Relaxed structures from a DFT study of gaseous Ir(PF3); name: (trifluorophosphine)iridium

They can include metastable forms and fragments. An ion may have rearranged or come apart. Learned potentials proposed many of the starting structures.

The neutral form of Ir(PF3) (3 F, 1 Ir and 1 P atoms, doublet), relaxed in ωB97X-D3(BJ):
5
pbc="F F F"
Ir 0.589 -1.281 1.563
F -1.502 0.12 -0.301
P 0.016 -0.032 0.039
F 0.53 -0.295 -1.414
F 0.366 1.489 0.112

The cation of Ir(PF3) (3 F, 1 Ir and 1 P atoms, charge +1, triplet), relaxed in ωB97X-D3(BJ):
5
pbc="F F F"
Ir 0.593 -1.295 1.568
F -1.512 0.089 -0.287
P -0.009 0.024 -0.027
F 0.559 -0.309 -1.404
F 0.369 1.492 0.151

The anion of Ir(PF3) (3 F, 1 Ir and 1 P atoms, charge -1, singlet), relaxed in ωB97X-D3(BJ):
5
pbc="F F F"
Ir 0.605 -1.272 1.586
F -1.503 0.122 -0.332
P 0.036 -0.077 0.096
F 0.524 -0.277 -1.426
F 0.337 1.505 0.076
